Relaxed structures: P-3m1 HfS2(0001) on F-43m CdSe(110)

10 cells of HfS2(0001) on 4 of CdSe(110), with [1-100] along [001]; the film is strained by −2.8% and −4.8% in the plane and +3.6% along its normal. The learned potential PET-MAD placed the film on the substrate, for up to three pairs of terminations. DFT then relaxed up to 6 Å on each side of the interface, with the rest of the substrate held and the rest of the film rigid, and the same atoms of each slab alone.

The strained slab of P-3m1 HfS2(0001) alone (40 Hf and 80 S atoms), relaxed in r2SCAN+rVV10:
120
Lattice="0 6.1109 0 -17.2843 0 0 0 0 34.56" pbc="T T F"
S -15.357 3.005 6.684
S -11.899 3.005 6.685
S -8.442 3.004 6.685
S -4.988 3.004 6.683
S -1.529 3.005 6.683
S -17.085 6.059 6.684
S -13.629 6.06 6.684
S -10.171 6.06 6.685
S -6.715 6.061 6.685
S -3.258 6.058 6.684
Hf -17.085 1.971 8.184
Hf -13.628 1.971 8.182
Hf -10.17 1.972 8.187
Hf -6.714 1.972 8.187
Hf -3.257 1.971 8.183
Hf -15.357 5.027 8.187
Hf -11.9 5.027 8.185
Hf -8.442 5.028 8.184
Hf -4.986 5.026 8.186
Hf -1.529 5.027 8.184
S -15.356 0.949 9.681
S -11.9 0.949 9.681
S -8.442 0.948 9.683
S -4.984 0.949 9.682
S -1.528 0.948 9.681
S -17.085 4.003 9.681
S -13.628 4.003 9.682
S -10.17 4.005 9.681
S -6.714 4.005 9.682
S -3.257 4.004 9.681
S -15.355 2.995 12.729
S -11.898 2.995 12.729
S -8.441 2.995 12.729
S -4.985 2.995 12.729
S -1.528 2.995 12.729
S -17.084 6.051 12.729
S -13.627 6.051 12.729
S -10.17 6.051 12.729
S -6.713 6.051 12.729
S -3.256 6.051 12.729
Hf -17.083 1.966 14.23
Hf -13.626 1.966 14.23
Hf -10.17 1.966 14.23
Hf -6.713 1.966 14.23
Hf -3.256 1.966 14.23
Hf -15.355 5.021 14.23
Hf -11.898 5.021 14.23
Hf -8.441 5.021 14.23
Hf -4.984 5.021 14.23
Hf -1.527 5.021 14.23
S -15.356 0.935 15.731
S -11.899 0.935 15.731
S -8.442 0.935 15.731
S -4.985 0.935 15.731
S -1.528 0.935 15.731
S -17.084 3.991 15.731
S -13.627 3.991 15.731
S -10.171 3.991 15.731
S -6.714 3.991 15.731
S -3.257 3.991 15.731
S -15.355 2.995 18.827
S -11.898 2.995 18.827
S -8.441 2.995 18.827
S -4.985 2.995 18.827
S -1.528 2.995 18.827
S -17.084 6.051 18.827
S -13.627 6.051 18.827
S -10.17 6.051 18.827
S -6.713 6.051 18.827
S -3.256 6.051 18.827
Hf -17.083 1.966 20.328
Hf -13.626 1.966 20.328
Hf -10.17 1.966 20.328
Hf -6.713 1.966 20.328
Hf -3.256 1.966 20.328
Hf -15.355 5.021 20.328
Hf -11.898 5.021 20.328
Hf -8.441 5.021 20.328
Hf -4.984 5.021 20.328
Hf -1.527 5.021 20.328
S -15.356 0.935 21.829
S -11.899 0.935 21.829
S -8.442 0.935 21.829
S -4.985 0.935 21.829
S -1.528 0.935 21.829
S -17.084 3.991 21.829
S -13.627 3.991 21.829
S -10.171 3.991 21.829
S -6.714 3.991 21.829
S -3.257 3.991 21.829
S -15.358 2.968 24.878
S -11.901 2.968 24.878
S -8.444 2.968 24.878
S -4.987 2.968 24.878
S -1.531 2.968 24.878
S -17.086 6.024 24.878
S -13.63 6.024 24.878
S -10.173 6.024 24.878
S -6.716 6.024 24.878
S -3.259 6.024 24.878
Hf -17.087 1.945 26.376
Hf -13.63 1.945 26.376
Hf -10.173 1.945 26.376
Hf -6.716 1.945 26.376
Hf -3.26 1.945 26.376
Hf -15.359 5.001 26.376
Hf -11.902 5.001 26.376
Hf -8.445 5.001 26.376
Hf -4.988 5.001 26.376
Hf -1.531 5.001 26.376
S -15.359 0.912 27.877
S -11.902 0.912 27.877
S -8.445 0.912 27.877
S -4.989 0.912 27.877
S -1.532 0.912 27.877
S -17.087 3.968 27.877
S -13.631 3.968 27.877
S -10.174 3.968 27.877
S -6.717 3.968 27.877
S -3.26 3.968 27.877
